Relaxed surfaces of ZrNiAs (Pnma)

Miller indices refer to the conventional cell with roughly a = 6.5 Å, b = 3.9 Å, c = 7.3 Å. A slab's termination, or an adsorbate's site, needn't be the most stable one. Unless it was free, the lattice is the bulk crystal's, which may come from another functional.

A (210) slab with N added as an adsorbate (12 As, 1 N, 12 Ni and 12 Zr atoms), relaxed in RPBE with the first 18 atoms held:
37
Lattice="7.4097 0 0 0 10.2224 0 0 0 21.6028" pbc="T T F"
As 0.901 0.452 6.247
As 2.804 5.563 6.247
Zr 2.197 2.878 6.661
Zr 1.508 7.989 6.661
Ni 0.47 5.029 7.115
Ni 3.235 10.14 7.115
Ni 6.975 2.287 7.274
Ni 4.139 7.398 7.274
As 4.61 1.86 7.39
As 6.504 6.971 7.39
Zr 5.123 4.572 7.565
Zr 5.992 9.683 7.565
As 0.839 3.447 8.903
As 2.866 8.558 8.903
Zr 1.412 0.707 9.099
Zr 2.292 5.818 9.099
Ni 3.285 2.756 9.328
Ni 0.42 7.867 9.328
Ni 4.144 0.251 9.724
Ni 7.003 5.346 9.765
Zr 5.129 7.416 10.008
Zr 5.981 2.326 10.065
As 4.622 4.702 10.134
As 6.548 9.816 10.183
Zr 2.241 8.606 11.522
As 2.783 1.023 11.656
Ni 3.149 6.02 11.73
As 0.722 6.258 11.7
Ni 0.431 0.676 11.838
Zr 1.715 3.651 11.803
Ni 6.935 8.27 11.956
Ni 4.28 2.634 12.303
Zr 5.22 0.083 12.478
Zr 5.404 4.991 12.653
N 3.418 4.324 12.839
As 4.607 7.689 12.849
As 6.638 2.48 12.905

A (210) slab (12 As, 12 Ni and 12 Zr atoms), relaxed in RPBE with the first 18 atoms held:
36
Lattice="7.4097 0 0 0 10.2224 0 0 0 21.6028" pbc="T T F"
As 0.901 0.452 6.247
As 2.804 5.563 6.247
Zr 2.197 2.878 6.661
Zr 1.508 7.989 6.661
Ni 0.47 5.029 7.115
Ni 3.235 10.14 7.115
Ni 6.975 2.287 7.274
Ni 4.139 7.398 7.274
As 4.61 1.86 7.39
As 6.504 6.971 7.39
Zr 5.123 4.572 7.565
Zr 5.992 9.683 7.565
As 0.839 3.447 8.903
As 2.866 8.558 8.903
Zr 1.412 0.707 9.099
Zr 2.292 5.818 9.099
Ni 3.285 2.756 9.328
Ni 0.42 7.867 9.328
Ni 4.124 0.252 9.778
Ni 6.99 5.363 9.779
Zr 5.999 2.297 10.004
Zr 5.115 7.408 10.003
As 4.542 4.668 10.2
As 6.571 9.779 10.201
Zr 1.414 3.542 11.538
Zr 2.291 8.654 11.539
As 2.795 1.143 11.725
As 0.91 6.255 11.723
Ni 0.431 0.721 11.827
Ni 3.274 5.832 11.828
Ni 4.178 3.083 11.983
Ni 6.938 8.194 11.983
Zr 5.21 0.124 12.442
Zr 5.905 5.234 12.44
As 6.506 2.55 12.86
As 4.609 7.661 12.86

A (210) slab with As4 beyond the crystal's formula (20 As, 16 Ni and 16 Zr atoms), relaxed in r2SCAN:
52
Lattice="7.2903 0 0 0 10.1195 0 0 0 25.8687" pbc="T T F"
As 6.878 0.687 7.695
As 4.057 5.747 7.695
As 2.875 2.448 8.428
As 0.77 7.508 8.428
Zr 1.67 4.915 8.636
Zr 1.976 9.975 8.636
Ni 0.638 2.219 9.205
Ni 3.008 7.279 9.205
Ni 4.197 4.125 9.497
Ni 6.738 9.185 9.497
Zr 5.173 1.476 9.606
Zr 5.763 6.536 9.606
As 6.544 3.925 9.766
As 4.392 8.984 9.766
As 0.819 0.424 10.988
As 2.826 5.483 10.988
Zr 2.332 2.78 11.194
Zr 1.313 7.839 11.194
Ni 0.448 4.942 11.582
Ni 3.197 10.001 11.582
Ni 6.863 2.28 11.774
Ni 4.072 7.34 11.774
Zr 5.04 4.383 12.197
Zr 5.896 9.442 12.197
As 4.518 1.69 12.386
As 6.417 6.749 12.386
As 0.873 3.37 13.482
As 2.772 8.43 13.482
Zr 1.395 0.677 13.672
Zr 2.25 5.737 13.672
Ni 3.218 2.78 14.095
Ni 0.427 7.839 14.095
Ni 4.093 0.118 14.286
Ni 6.842 5.178 14.286
Zr 5.977 2.28 14.675
Zr 4.958 7.34 14.675
As 4.465 4.636 14.881
As 6.471 9.696 14.881
As 2.898 1.135 16.103
As 0.747 6.195 16.103
Zr 1.528 3.583 16.263
Zr 2.118 8.643 16.263
Ni 0.552 0.934 16.372
Ni 3.093 5.994 16.372
Ni 4.283 2.841 16.664
Ni 6.653 7.9 16.664
Zr 5.315 0.144 17.232
Zr 5.621 5.204 17.232
As 6.52 2.612 17.44
As 4.415 7.672 17.44
As 3.233 4.373 18.174
As 0.412 9.432 18.174

A (210) slab with As6 beyond the crystal's formula (38 As, 32 Ni and 32 Zr atoms), relaxed in r2SCAN:
102
Lattice="10.1195 0 0 0 14.5807 0 0 0 25.8687" pbc="T T F"
As 8.734 3.234 7.699
As 3.673 7.715 7.697
As 8.703 10.524 7.678
As 5.44 4.414 8.435
As 0.376 6.504 8.419
As 5.387 11.834 8.438
As 0.451 13.833 8.399
Zr 2.849 5.309 8.638
Zr 7.912 12.919 8.63
Zr 7.905 5.619 8.653
Zr 2.782 12.47 8.761
Ni 0.178 4.255 9.212
Ni 5.205 6.659 9.203
Ni 0.124 11.574 9.173
Ni 4.887 14.084 9.294
Ni 2.275 0.475 9.439
Ni 7.117 3.089 9.506
Ni 2.037 7.847 9.484
Ni 7.067 10.42 9.473
Zr 9.524 1.505 9.572
Zr 9.495 8.815 9.589
Zr 4.461 9.424 9.608
As 6.842 0.74 9.673
As 1.889 2.828 9.679
As 6.898 8.058 9.747
Zr 4.493 2.207 9.791
As 1.809 10.167 9.798
As 8.462 4.467 10.999
As 3.405 6.48 10.971
As 8.454 11.756 10.975
As 3.383 13.776 11.05
Zr 5.759 4.969 11.207
Zr 0.685 5.984 11.176
Zr 5.758 12.275 11.209
Zr 0.693 13.24 11.189
Ni 2.844 4.093 11.521
Ni 7.87 14.137 11.502
Ni 7.909 6.849 11.56
Ni 2.865 11.386 11.584
Ni 0.188 3.184 11.74
Ni 5.26 0.437 11.831
Ni 5.274 7.721 11.771
Ni 0.175 10.499 11.784
Zr 2.293 1.416 12.225
Zr 7.352 2.235 12.181
Zr 2.294 8.678 12.172
Zr 7.353 9.55 12.202
As 9.708 0.843 12.359
As 9.709 8.164 12.374
As 4.663 10.069 12.389
As 4.648 2.825 12.467
As 1.301 4.465 13.402
As 6.36 6.448 13.51
As 1.286 11.802 13.48
As 6.36 13.707 13.495
Zr 3.656 5.874 13.644
Zr 8.716 5.055 13.687
Zr 8.715 12.321 13.667
Zr 3.655 13.193 13.696
Ni 0.689 6.854 14.037
Ni 5.761 4.106 14.128
Ni 5.774 11.372 14.084
Ni 0.675 14.15 14.097
Ni 8.159 0.442 14.309
Ni 3.105 3.197 14.348
Ni 3.084 10.485 14.285
Ni 8.198 7.734 14.366
Zr 5.264 1.307 14.693
Zr 0.19 2.321 14.662
Zr 5.256 8.631 14.68
Zr 0.191 9.596 14.659
As 2.566 8.095 14.819
As 2.544 0.811 14.898
As 7.607 2.824 14.87
As 7.614 10.115 14.894
Zr 1.456 5.083 16.078
As 4.14 11.704 16.071
As 9.171 13.813 16.122
As 4.06 4.462 16.19
As 9.226 6.55 16.195
Zr 6.544 5.785 16.297
Zr 1.488 12.447 16.261
Zr 6.574 13.056 16.28
Ni 8.952 4.202 16.363
Ni 3.674 6.815 16.43
Ni 9.002 11.451 16.395
Ni 3.912 14.024 16.385
Ni 1.062 7.787 16.575
Ni 0.744 0.631 16.666
Ni 5.771 3.036 16.657
Ni 5.825 10.297 16.696
Zr 3.167 9.401 17.108
Zr 8.163 1.671 17.216
Zr 3.1 1.982 17.231
Zr 8.156 8.952 17.238
As 5.573 0.787 17.45
As 0.509 2.877 17.434
As 0.562 10.037 17.43
As 5.498 8.038 17.469
As 7.335 4.057 18.169
As 7.366 11.347 18.191
As 2.276 14.156 18.172

A (210) slab with As8Ni2 beyond the crystal's formula (38 As, 32 Ni and 30 Zr atoms), relaxed in r2SCAN:
100
Lattice="10.1195 0 0 0 14.5807 0 0 0 25.8687" pbc="T T F"
As 0.7 0.361 7.672
As 0.597 7.718 7.658
As 5.737 10.5 7.721
As 2.484 11.72 8.41
As 7.515 13.799 8.436
As 2.451 4.439 8.512
As 7.479 6.436 8.545
Zr 9.947 5.267 8.622
Zr 9.984 12.568 8.653
Zr 4.938 12.912 8.659
Ni 7.296 11.538 9.212
Ni 2.264 13.953 9.209
Ni 2.002 6.707 9.275
Ni 7.221 4.239 9.391
Ni 9.213 0.513 9.489
Zr 1.484 2.13 9.525
Ni 4.176 3.145 9.53
Ni 9.231 7.781 9.544
Ni 4.11 10.352 9.519
As 8.969 2.839 9.639
Zr 6.509 8.748 9.577
Zr 1.498 9.426 9.583
As 3.974 0.804 9.683
Zr 6.59 1.442 9.812
As 3.88 7.967 9.825
As 8.985 10.129 9.761
As 5.497 4.499 10.903
As 0.407 6.41 11.043
As 5.482 11.746 11.004
As 0.44 13.76 10.979
Zr 2.847 5.02 11.145
Zr 2.771 12.241 11.18
Zr 7.841 13.256 11.19
Zr 7.863 5.95 11.276
Ni 9.901 4.058 11.561
Ni 4.989 6.822 11.63
Ni 10.003 11.365 11.559
Ni 4.884 14.145 11.576
Ni 2.314 0.459 11.73
Ni 2.235 7.735 11.789
Ni 7.341 10.483 11.761
Ni 7.325 3.209 11.868
Zr 9.433 1.409 12.157
Zr 4.42 2.276 12.211
Zr 9.458 8.676 12.212
Zr 4.371 9.527 12.19
As 1.701 2.803 12.294
As 6.737 0.83 12.438
As 6.769 8.173 12.392
As 1.683 10.077 12.401
As 3.383 6.46 13.431
As 8.436 11.794 13.468
As 3.351 13.698 13.477
As 8.418 4.487 13.575
Zr 5.699 5.015 13.658
Zr 0.687 5.881 13.712
Zr 5.748 12.344 13.678
Zr 0.661 13.195 13.657
Ni 2.795 4.082 14
Ni 7.806 6.832 14.139
Ni 2.778 11.388 14.108
Ni 7.885 14.136 14.08
Ni 5.13 0.469 14.238
Ni 0.219 3.233 14.307
Ni 5.236 7.726 14.293
Ni 0.117 10.506 14.31
Zr 2.257 1.341 14.593
Zr 7.272 2.27 14.724
Zr 2.278 8.615 14.679
Zr 7.349 9.63 14.688
As 9.713 0.88 14.826
As 9.679 8.111 14.89
As 4.638 10.125 14.865
As 4.623 2.792 14.966
As 6.24 13.904 16.043
Zr 3.53 5.848 16.057
As 1.135 11.742 16.108
As 1.151 4.451 16.229
As 6.146 6.486 16.186
Ni 5.943 4.145 16.339
Zr 8.636 5.16 16.343
Ni 6.009 11.519 16.35
Zr 8.621 12.445 16.286
Zr 3.61 13.123 16.292
Ni 0.888 14.09 16.325
Ni 0.906 6.778 16.38
Ni 2.899 3.051 16.477
Ni 8.118 0.583 16.594
Ni 7.855 7.918 16.659
Ni 2.824 10.333 16.657
Zr 0.173 2.023 17.246
Zr 5.182 8.959 17.21
Zr 0.135 9.303 17.216
As 2.64 0.854 17.324
As 7.669 2.851 17.357
As 2.604 8.072 17.433
As 7.636 10.151 17.458
As 4.383 11.371 18.148
As 9.419 6.93 18.196
As 9.523 14.153 18.211

A (210) slab with As2 beyond the crystal's formula (18 As, 16 Ni and 16 Zr atoms), relaxed in r2SCAN:
50
Lattice="7.2903 0 0 0 10.1195 0 0 0 25.8687" pbc="T T F"
As 6.876 0.683 7.687
As 2.882 2.549 8.393
As 0.895 7.494 8.445
Zr 1.982 10.019 8.65
Zr 1.518 4.888 8.771
Ni 0.603 2.261 9.178
Ni 3.163 6.979 9.281
Ni 4.119 4.36 9.431
Ni 6.767 9.172 9.486
Zr 5.143 1.472 9.561
As 4.406 8.923 9.644
As 6.442 3.949 9.713
Zr 5.873 6.588 9.795
As 0.822 0.425 10.987
As 2.849 5.478 11.036
Zr 2.312 2.768 11.169
Zr 1.351 7.848 11.219
Ni 0.452 4.94 11.532
Ni 3.209 9.95 11.468
Ni 6.821 2.252 11.749
Ni 4.086 7.369 11.829
Zr 5.054 4.375 12.196
Zr 5.889 9.434 12.183
As 4.488 1.657 12.348
As 6.478 6.734 12.471
As 0.812 3.385 13.398
As 2.802 8.462 13.521
Zr 1.401 0.686 13.686
Zr 2.236 5.745 13.673
Ni 3.204 2.751 14.04
Ni 0.469 7.867 14.12
Ni 6.838 5.179 14.337
Ni 4.081 0.17 14.401
Zr 5.939 2.272 14.65
Zr 4.978 7.351 14.7
As 4.441 4.642 14.833
As 6.468 9.694 14.882
Zr 1.417 3.531 16.073
As 2.884 1.196 16.225
As 0.848 6.17 16.156
Zr 2.147 8.647 16.308
Ni 0.523 0.948 16.383
Ni 3.171 5.76 16.438
Ni 4.127 3.141 16.587
Ni 6.687 7.859 16.691
Zr 5.772 5.232 17.098
Zr 5.308 0.1 17.219
As 6.395 2.626 17.424
As 4.408 7.57 17.475
As 0.415 9.436 18.182

A (210) slab with As8Zr2 beyond the crystal's formula (38 As, 30 Ni and 32 Zr atoms), relaxed in r2SCAN:
100
Lattice="7.2903 0 0 0 20.2391 0 0 0 25.8687" pbc="T T F"
As 6.86 0.671 7.694
As 4.056 5.728 7.703
As 6.87 10.815 7.676
As 2.871 2.42 8.434
As 0.783 7.515 8.435
As 2.843 12.685 8.379
As 0.696 17.595 8.441
Zr 1.668 4.904 8.64
Zr 1.964 10.026 8.636
Zr 1.94 20.078 8.658
Zr 1.479 15.067 8.85
Ni 0.633 2.205 9.204
Ni 3.009 7.262 9.213
Ni 0.606 12.373 9.197
Ni 4.191 4.105 9.506
Ni 6.726 9.195 9.48
Zr 5.137 11.594 9.549
Ni 4.164 14.249 9.531
Ni 6.718 19.308 9.508
Zr 5.168 1.427 9.614
Zr 5.769 6.53 9.603
As 4.382 8.984 9.734
As 6.457 14.046 9.736
As 6.536 3.906 9.775
As 4.333 18.959 9.761
Zr 5.847 16.685 9.853
As 2.99 15.688 10.89
As 0.822 0.394 11.008
As 2.82 5.481 10.995
As 0.821 10.556 10.98
Zr 1.401 17.897 11.12
Zr 2.326 2.765 11.193
Zr 1.307 7.856 11.196
Zr 2.297 12.942 11.191
Ni 3.193 10 11.55
Ni 3.188 20.079 11.55
Ni 0.449 4.934 11.589
Ni 0.398 15.031 11.554
Ni 6.873 2.276 11.775
Ni 4.062 7.354 11.771
Ni 6.795 12.346 11.763
Ni 4.145 17.477 11.867
Zr 5.041 4.369 12.195
Zr 5.878 9.451 12.181
Zr 5.905 19.538 12.194
Zr 5.03 14.534 12.283
As 4.516 1.657 12.384
As 6.408 6.753 12.378
As 4.493 11.827 12.353
As 6.531 16.865 12.479
As 0.759 13.493 13.39
As 0.882 3.367 13.491
As 2.775 8.462 13.485
As 2.797 18.531 13.516
Zr 2.26 15.825 13.585
Zr 1.412 0.668 13.688
Zr 2.249 5.75 13.674
Zr 1.385 10.821 13.675
Ni 3.146 12.882 14.002
Ni 3.229 2.766 14.097
Ni 0.418 7.844 14.094
Ni 0.496 18.013 14.105
Ni 4.097 0.12 14.319
Ni 6.842 5.186 14.279
Ni 4.102 10.28 14.319
Ni 6.892 15.328 14.315
Zr 5.983 2.264 14.673
Zr 4.964 7.355 14.676
Zr 5.889 12.462 14.748
Zr 4.993 17.417 14.677
As 4.47 4.639 14.874
As 6.468 9.725 14.861
As 6.47 19.803 14.889
As 4.3 14.671 14.979
Zr 1.443 13.674 16.015
As 2.908 1.135 16.135
As 0.754 6.214 16.094
As 2.957 11.399 16.108
As 0.833 16.313 16.133
Zr 1.522 3.59 16.266
Zr 2.122 8.693 16.254
Ni 3.126 16.109 16.338
Zr 2.153 18.765 16.32
Ni 0.564 0.924 16.389
Ni 3.099 6.014 16.363
Ni 0.572 11.05 16.361
Ni 4.281 2.857 16.656
Ni 6.657 7.915 16.664
Ni 6.684 17.986 16.672
Zr 5.812 15.292 17.019
Zr 5.326 0.093 17.233
Zr 5.623 5.215 17.228
Zr 5.35 10.281 17.211
As 6.508 2.605 17.434
As 4.419 7.7 17.435
As 6.595 12.764 17.428
As 4.447 17.673 17.49
As 3.235 4.391 18.166
As 0.43 9.448 18.175
As 0.42 19.543 18.193

A (210) slab with As10Ni2 beyond the crystal's formula (40 As, 32 Ni and 30 Zr atoms), relaxed in r2SCAN:
102
Lattice="10.1195 0 0 0 14.5807 0 0 0 25.8687" pbc="T T F"
As 5.831 2.911 7.622
As 0.595 7.736 7.648
As 0.696 0.397 7.687
As 5.728 10.498 7.723
As 2.488 11.73 8.411
As 7.548 13.734 8.42
As 2.443 4.47 8.513
As 7.475 6.425 8.548
Zr 9.947 5.271 8.606
Zr 9.997 12.578 8.646
Zr 4.93 12.919 8.65
Ni 7.019 4.157 9.215
Ni 7.266 11.51 9.238
Ni 2.249 13.968 9.205
Ni 1.959 6.739 9.296
Ni 4.308 3.246 9.358
Ni 9.206 0.539 9.495
Zr 1.482 2.162 9.549
Ni 9.232 7.787 9.53
Ni 4.109 10.359 9.522
Zr 6.567 1.398 9.647
Zr 6.5 8.733 9.576
Zr 1.495 9.443 9.59
As 3.936 0.825 9.743
As 8.917 2.897 9.728
As 3.873 7.973 9.822
As 8.983 10.134 9.761
As 5.486 4.537 10.963
As 0.401 6.413 11.047
As 5.487 11.749 11.002
As 0.447 13.764 10.98
Zr 2.838 5.021 11.159
Zr 2.782 12.251 11.186
Zr 7.863 13.245 11.195
Zr 7.86 5.937 11.256
Ni 9.926 4.074 11.572
Ni 10.003 11.372 11.56
Ni 4.928 14.12 11.572
Ni 4.951 6.833 11.655
Ni 2.298 0.462 11.756
Ni 7.338 3.222 11.808
Ni 2.252 7.728 11.788
Ni 7.345 10.478 11.765
Zr 9.434 1.401 12.16
Zr 4.41 2.29 12.168
Zr 9.454 8.673 12.212
Zr 4.373 9.532 12.192
As 1.697 2.805 12.313
As 6.742 0.851 12.38
As 6.761 8.155 12.389
As 1.683 10.075 12.393
As 3.377 6.439 13.488
As 8.437 11.796 13.476
As 3.359 13.716 13.48
As 8.422 4.485 13.556
Zr 5.71 5 13.7
Zr 0.685 5.889 13.709
Zr 5.747 12.339 13.677
Zr 0.665 13.198 13.656
Ni 2.782 4.068 14.061
Ni 7.821 6.828 14.113
Ni 2.774 11.393 14.104
Ni 7.868 14.143 14.081
Ni 5.169 0.457 14.214
Ni 0.194 3.217 14.297
Ni 5.192 7.751 14.297
Ni 0.116 10.499 14.309
Zr 2.259 1.353 14.613
Zr 7.281 2.269 14.709
Zr 2.256 8.626 14.674
Zr 7.337 9.62 14.683
As 9.718 0.877 14.822
As 4.634 2.753 14.906
As 9.672 8.107 14.889
As 4.633 10.122 14.867
As 6.247 13.898 16.046
As 1.203 4.393 16.141
As 6.183 6.466 16.125
As 1.137 11.737 16.107
Zr 3.552 5.892 16.222
Zr 8.638 5.128 16.32
Ni 6.011 11.512 16.347
Zr 8.624 12.428 16.278
Zr 3.619 13.138 16.293
Ni 0.887 14.084 16.339
Ni 0.914 6.751 16.374
Ni 5.812 4.045 16.511
Ni 8.161 0.551 16.572
Ni 2.854 10.361 16.631
Ni 3.1 3.134 16.654
Ni 7.87 7.903 16.664
Zr 5.19 8.952 17.219
Zr 0.122 9.293 17.222
As 2.644 0.865 17.321
Zr 0.173 2.019 17.263
As 7.676 2.82 17.356
As 2.572 8.137 17.448
As 7.632 10.141 17.458
As 4.392 11.374 18.145
As 4.288 4.379 18.247
As 9.424 6.894 18.182
As 9.524 14.135 18.22

A (210) slab with H added as an adsorbate (12 As, 1 H, 12 Ni and 12 Zr atoms), relaxed in RPBE with the first 18 atoms held:
37
Lattice="7.4097 0 0 0 10.2224 0 0 0 21.6028" pbc="T T F"
As 0.901 0.452 6.247
As 2.804 5.563 6.247
Zr 2.197 2.878 6.661
Zr 1.508 7.989 6.661
Ni 0.47 5.029 7.115
Ni 3.235 10.14 7.115
Ni 6.975 2.287 7.274
Ni 4.139 7.398 7.274
As 4.61 1.86 7.39
As 6.504 6.971 7.39
Zr 5.123 4.572 7.565
Zr 5.992 9.683 7.565
As 0.839 3.447 8.903
As 2.866 8.558 8.903
Zr 1.412 0.707 9.099
Zr 2.292 5.818 9.099
Ni 3.285 2.756 9.328
Ni 0.42 7.867 9.328
Ni 4.129 0.245 9.753
Ni 6.987 5.357 9.761
Zr 5.979 2.312 10.019
Zr 5.112 7.419 10.028
As 4.571 4.688 10.181
As 6.565 9.794 10.194
Zr 1.394 3.574 11.548
Zr 2.305 8.679 11.545
As 2.811 1.176 11.658
As 0.889 6.316 11.65
Ni 0.44 0.729 11.828
Ni 3.256 5.792 11.895
Ni 4.145 3.152 12.044
Ni 6.942 8.253 12.008
Zr 5.211 0.15 12.431
Zr 5.929 5.257 12.426
H 3.137 4.305 12.79
As 6.516 2.572 12.864
As 4.615 7.684 12.87
